Relaxed structures from a DFT study of the bcc W(110) / fcc Rh(111) junction

They can include metastable forms and reference structures, such as a clean host or a free molecule. Learned potentials proposed many of the starting structures, and made any amorphous part.

The stack (Rh30W25), relaxed in r2SCAN under constraints:
55
Lattice="5.315 0 0 -1.3885 6.8692 0 0 0 34" pbc="T T F"
W 1.456 0.687 6.5
W 4.367 2.061 6.5
W 1.963 3.435 6.5
W -0.44 4.808 6.5
W 2.471 6.182 6.5
W 0 0 8.715
W 2.911 1.374 8.715
W 0.508 2.748 8.715
W 3.419 4.122 8.715
W 1.015 5.495 8.715
W 1.456 0.687 10.936
W 4.367 2.06 10.933
W 1.963 3.434 10.936
W -0.443 4.804 10.932
W 2.474 6.185 10.933
W 0.01 0.003 13.147
W 2.916 1.376 13.148
W 0.502 2.744 13.15
W 3.409 4.118 13.143
W 1.015 5.497 13.135
W -0.461 4.819 15.338
W 2.488 6.168 15.343
W 1.531 0.675 15.373
W 4.361 2.055 15.366
W 1.897 3.458 15.369
Rh 0.99 5.469 17.441
Rh 3.634 0.875 17.55
Rh -0.289 3.217 17.548
Rh 3.654 5.459 17.617
Rh 0.958 0.916 17.738
Rh 2.396 3.147 17.741
Rh 2.335 1.645 19.904
Rh -0.336 1.661 19.908
Rh 1.024 3.955 19.87
Rh 3.683 3.955 19.89
Rh -0.34 6.229 19.866
Rh 2.31 6.235 19.89
Rh 2.366 0.125 22.101
Rh 5.024 0.128 22.105
Rh 1.012 2.421 22.106
Rh 3.669 2.421 22.108
Rh -0.326 4.708 22.096
Rh 2.33 4.71 22.102
Rh 1.036 0.888 24.287
Rh 3.693 0.888 24.287
Rh -0.313 3.178 24.287
Rh 2.345 3.178 24.287
Rh 0.996 5.468 24.287
Rh 3.653 5.468 24.287
Rh -0.295 1.649 26.498
Rh 2.362 1.649 26.498
Rh 1.014 3.939 26.498
Rh 3.671 3.939 26.498
Rh -0.335 6.228 26.498
Rh 2.323 6.228 26.498

The stack (Rh30W25), relaxed in r2SCAN under constraints:
55
Lattice="5.315 0 0 -1.3885 6.8692 0 0 0 34" pbc="T T F"
W 1.456 0.687 6.5
W 4.367 2.061 6.5
W 1.963 3.435 6.5
W -0.44 4.808 6.5
W 2.471 6.182 6.5
W 0 0 8.715
W 2.911 1.374 8.715
W 0.508 2.748 8.715
W 3.419 4.122 8.715
W 1.015 5.495 8.715
W 1.456 0.687 10.935
W 4.367 2.06 10.933
W 1.963 3.434 10.935
W -0.443 4.805 10.932
W 2.474 6.185 10.932
W 0.01 0.003 13.144
W 2.916 1.376 13.147
W 0.503 2.744 13.147
W 3.409 4.118 13.142
W 1.016 5.495 13.134
W -0.458 4.821 15.337
W 2.49 6.169 15.342
W 1.527 0.669 15.37
W 4.365 2.059 15.365
W 1.894 3.452 15.369
Rh 1.008 5.491 17.44
Rh -0.262 3.236 17.543
Rh 3.66 0.895 17.551
Rh 3.678 5.487 17.617
Rh 0.989 0.945 17.739
Rh 2.427 3.174 17.734
Rh -0.309 1.686 19.908
Rh 2.364 1.673 19.902
Rh 1.051 3.98 19.867
Rh 3.712 3.983 19.89
Rh -0.313 6.256 19.866
Rh 2.336 6.26 19.89
Rh 2.393 0.152 22.101
Rh 5.051 0.155 22.106
Rh 1.039 2.448 22.106
Rh 3.697 2.448 22.108
Rh -0.298 4.735 22.096
Rh 2.358 4.736 22.103
Rh 1.063 0.915 24.289
Rh 3.72 0.915 24.289
Rh -0.286 3.205 24.289
Rh 2.372 3.205 24.289
Rh 1.023 5.494 24.289
Rh 3.68 5.494 24.289
Rh -0.268 1.675 26.5
Rh 2.389 1.675 26.5
Rh 1.041 3.965 26.5
Rh 3.698 3.965 26.5
Rh -0.308 6.255 26.5
Rh 2.35 6.255 26.5

The stack (Rh30W25), relaxed in r2SCAN under constraints:
55
Lattice="5.315 0 0 -1.3885 6.8692 0 0 0 34" pbc="T T F"
W 1.456 0.687 6.5
W 4.367 2.061 6.5
W 1.963 3.435 6.5
W -0.44 4.808 6.5
W 2.471 6.182 6.5
W 0 0 8.715
W 2.911 1.374 8.715
W 0.508 2.748 8.715
W 3.419 4.122 8.715
W 1.015 5.495 8.715
W 1.455 0.686 10.936
W 4.364 2.057 10.933
W 1.966 3.438 10.932
W -0.439 4.808 10.937
W 2.471 6.182 10.934
W 2.901 1.37 13.147
W 0.508 2.745 13.136
W 3.429 4.124 13.143
W 3.922 6.866 13.148
W 1.021 5.498 13.151
W 4.35 2.076 15.344
W 1.984 3.425 15.339
W 1.379 0.697 15.374
W -0.375 4.783 15.368
W 2.477 6.189 15.367
Rh 0.536 2.784 17.442
Rh 4.596 0.507 17.55
Rh 1.817 5.035 17.549
Rh 3.189 2.795 17.617
Rh 1.96 0.47 17.738
Rh -0.867 5.108 17.741
Rh 1.867 2.026 19.866
Rh 4.533 2.018 19.889
Rh 0.503 4.299 19.87
Rh 3.16 4.299 19.89
Rh -0.806 6.61 19.905
Rh 1.864 6.593 19.908
Rh 0.55 1.26 22.101
Rh 3.206 1.257 22.106
Rh 1.854 3.546 22.096
Rh 4.512 3.545 22.102
Rh 0.515 5.833 22.106
Rh 3.173 5.834 22.108
Rh 1.88 0.497 24.287
Rh 4.538 0.497 24.287
Rh 0.531 2.787 24.287
Rh 3.189 2.787 24.287
Rh -0.817 5.077 24.287
Rh 1.84 5.077 24.287
Rh 1.862 2.026 26.498
Rh 4.52 2.026 26.498
Rh 0.513 4.316 26.498
Rh 3.171 4.316 26.498
Rh -0.835 6.606 26.498
Rh 1.822 6.606 26.498

The stack (Rh29W25), relaxed in r2SCAN under constraints:
54
Lattice="5.315 0 0 -1.3885 6.8692 0 0 0 34" pbc="T T F"
W 1.456 0.687 6.5
W 4.367 2.061 6.5
W 1.963 3.435 6.5
W -0.44 4.808 6.5
W 2.471 6.182 6.5
W 0 0 8.715
W 2.911 1.374 8.715
W 0.508 2.748 8.715
W 3.419 4.122 8.715
W 1.015 5.495 8.715
W 1.455 0.686 10.934
W 4.366 2.06 10.934
W 1.964 3.435 10.933
W -0.44 4.807 10.933
W 2.472 6.181 10.933
W 2.908 1.361 13.147
W 0.512 2.737 13.146
W 3.427 4.116 13.146
W 1.014 5.493 13.148
W -1.382 6.861 13.154
W 4.361 2.033 15.338
W 1.984 3.428 15.348
W 1.451 0.698 15.397
W -0.426 4.786 15.357
W 2.459 6.16 15.366
Rh 0.348 3.038 17.297
Rh 5.086 0.314 17.394
Rh 2.806 1.835 17.42
Rh 3.264 4.535 17.365
Rh 0.787 5.906 17.357
Rh 1.427 1.017 19.622
Rh 4.089 1.055 19.707
Rh 2.73 3.312 19.693
Rh 4.071 5.631 19.671
Rh 0.082 3.349 19.758
Rh 1.435 5.596 19.774
Rh 0.112 1.807 21.901
Rh 2.763 1.801 21.916
Rh 1.417 4.09 21.934
Rh 4.062 4.097 21.917
Rh 0.078 6.385 21.912
Rh 2.736 6.392 21.924
Rh 0.127 0.274 24.103
Rh 2.784 0.274 24.103
Rh 1.436 2.564 24.103
Rh 4.093 2.564 24.103
Rh 0.087 4.854 24.103
Rh 2.744 4.854 24.103
Rh 1.453 1.035 26.314
Rh 4.111 1.035 26.314
Rh 0.105 3.325 26.314
Rh 2.762 3.325 26.314
Rh 1.414 5.614 26.314
Rh 4.071 5.614 26.314

The stack (Rh30W25), relaxed in r2SCAN under constraints:
55
Lattice="5.315 0 0 -1.3885 6.8692 0 0 0 34" pbc="T T F"
W 1.456 0.687 6.5
W 4.367 2.061 6.5
W 1.963 3.435 6.5
W -0.44 4.808 6.5
W 2.471 6.182 6.5
W 0 0 8.715
W 2.911 1.374 8.715
W 0.508 2.748 8.715
W 3.419 4.122 8.715
W 1.015 5.495 8.715
W 1.455 0.688 10.933
W 4.366 2.061 10.935
W 1.96 3.431 10.932
W -0.439 4.813 10.931
W 2.471 6.183 10.935
W 0.004 0.005 13.149
W 2.907 1.372 13.148
W 0.497 2.745 13.146
W 3.418 4.122 13.134
W 1.025 5.5 13.143
W 1.945 3.448 15.345
W -0.422 4.801 15.335
W 1.461 0.692 15.363
W 4.293 2.077 15.377
W 2.535 6.161 15.377
Rh 3.434 4.142 17.434
Rh 2.17 1.866 17.538
Rh -0.612 6.399 17.532
Rh 0.768 4.149 17.602
Rh 4.843 1.825 17.745
Rh 2.02 6.461 17.744
Rh 0.832 1.078 19.915
Rh 3.467 1.101 19.917
Rh -0.55 3.385 19.875
Rh 2.111 3.377 19.892
Rh 0.722 5.652 19.898
Rh 3.387 5.655 19.872
Rh 2.125 1.848 22.114
Rh 4.784 1.845 22.122
Rh 0.772 4.135 22.113
Rh 3.43 4.135 22.101
Rh -0.58 6.421 22.103
Rh 2.08 6.425 22.115
Rh 2.139 0.316 24.293
Rh 4.796 0.316 24.293
Rh 0.79 2.606 24.293
Rh 3.448 2.606 24.293
Rh -0.559 4.896 24.293
Rh 2.099 4.896 24.293
Rh 0.808 1.077 26.504
Rh 3.465 1.077 26.504
Rh -0.541 3.367 26.504
Rh 2.117 3.367 26.504
Rh 0.768 5.657 26.504
Rh 3.426 5.657 26.504

The stack (Rh30W25), relaxed in r2SCAN under constraints:
55
Lattice="5.315 0 0 -1.3885 6.8692 0 0 0 34" pbc="T T F"
W 1.456 0.687 6.5
W 4.367 2.061 6.5
W 1.963 3.435 6.5
W -0.44 4.808 6.5
W 2.471 6.182 6.5
W 0 0 8.715
W 2.911 1.374 8.715
W 0.508 2.748 8.715
W 3.419 4.122 8.715
W 1.015 5.495 8.715
W 1.453 0.69 10.935
W 4.364 2.059 10.932
W 1.963 3.434 10.935
W -0.438 4.809 10.933
W 2.474 6.179 10.934
W 2.908 1.367 13.131
W 1.018 5.502 13.132
W 0.001 0.001 13.157
W 0.498 2.751 13.156
W 3.428 4.115 13.152
W 1.962 3.437 15.341
W 1.472 0.746 15.369
W 4.298 2.004 15.358
W -0.376 4.86 15.354
W 2.457 6.122 15.358
Rh 0.062 2.347 17.542
Rh 3.83 4.606 17.537
Rh 1.242 4.663 17.531
Rh 2.647 2.274 17.554
Rh 3.974 0.092 17.684
Rh -0.097 6.834 17.693
Rh -0.077 3.855 19.82
Rh 1.291 1.547 19.869
Rh 3.965 1.592 19.904
Rh 2.565 3.825 19.863
Rh 1.247 6.148 19.892
Rh 3.874 6.115 19.89
Rh 1.294 0.025 22.094
Rh 3.955 0.031 22.097
Rh -0.047 2.323 22.089
Rh 2.605 2.316 22.093
Rh 1.255 4.608 22.078
Rh 3.91 4.604 22.081
Rh -0.036 0.789 24.269
Rh 2.621 0.789 24.269
Rh 1.273 3.079 24.269
Rh 3.93 3.079 24.269
Rh -0.076 5.369 24.269
Rh 2.581 5.369 24.269
Rh 1.29 1.55 26.48
Rh 3.948 1.55 26.48
Rh -0.058 3.84 26.48
Rh 2.599 3.84 26.48
Rh 1.251 6.129 26.48
Rh 3.908 6.129 26.48

One of the parted halves (W25), relaxed in r2SCAN with the first 10 atoms held:
25
Lattice="5.315 0 0 -1.3885 6.8692 0 0 0 34" pbc="T T F"
W 1.456 0.687 6.5
W 4.367 2.061 6.5
W 1.963 3.435 6.5
W -0.44 4.808 6.5
W 2.471 6.182 6.5
W 0 0 8.715
W 2.911 1.374 8.715
W 0.508 2.748 8.715
W 3.419 4.122 8.715
W 1.015 5.495 8.715
W 1.455 0.687 10.932
W 4.367 2.061 10.932
W 1.963 3.435 10.932
W -0.44 4.808 10.932
W 2.471 6.182 10.932
W 0 0 13.157
W 2.911 1.374 13.157
W 0.507 2.748 13.157
W 3.419 4.122 13.157
W 1.015 5.496 13.157
W 1.456 0.687 15.278
W 4.367 2.061 15.278
W 1.962 3.435 15.278
W -0.441 4.808 15.278
W 2.47 6.183 15.278

One of the parted halves (Rh30), relaxed in r2SCAN with the first 12 atoms held:
30
Lattice="5.315 0 0 -1.3885 6.8692 0 0 0 34" pbc="T T F"
Rh 1.063 0.915 24.289
Rh 3.72 0.915 24.289
Rh -0.286 3.205 24.289
Rh 2.372 3.205 24.289
Rh 1.023 5.494 24.289
Rh 3.68 5.494 24.289
Rh -0.268 1.675 26.5
Rh 2.389 1.675 26.5
Rh 1.041 3.965 26.5
Rh 3.698 3.965 26.5
Rh -0.308 6.255 26.5
Rh 2.35 6.255 26.5
Rh 1.054 0.919 17.705
Rh 3.711 0.921 17.705
Rh -0.295 3.21 17.705
Rh 2.362 3.21 17.705
Rh 1.013 5.499 17.705
Rh 3.671 5.5 17.705
Rh -0.28 1.682 19.877
Rh 2.378 1.682 19.878
Rh 1.03 3.972 19.876
Rh 3.687 3.972 19.878
Rh -0.319 6.261 19.878
Rh 2.338 6.261 19.877
Rh 2.395 0.153 22.085
Rh 5.052 0.154 22.085
Rh 1.046 2.443 22.085
Rh 3.704 2.444 22.085
Rh -0.302 4.733 22.085
Rh 2.355 4.733 22.085
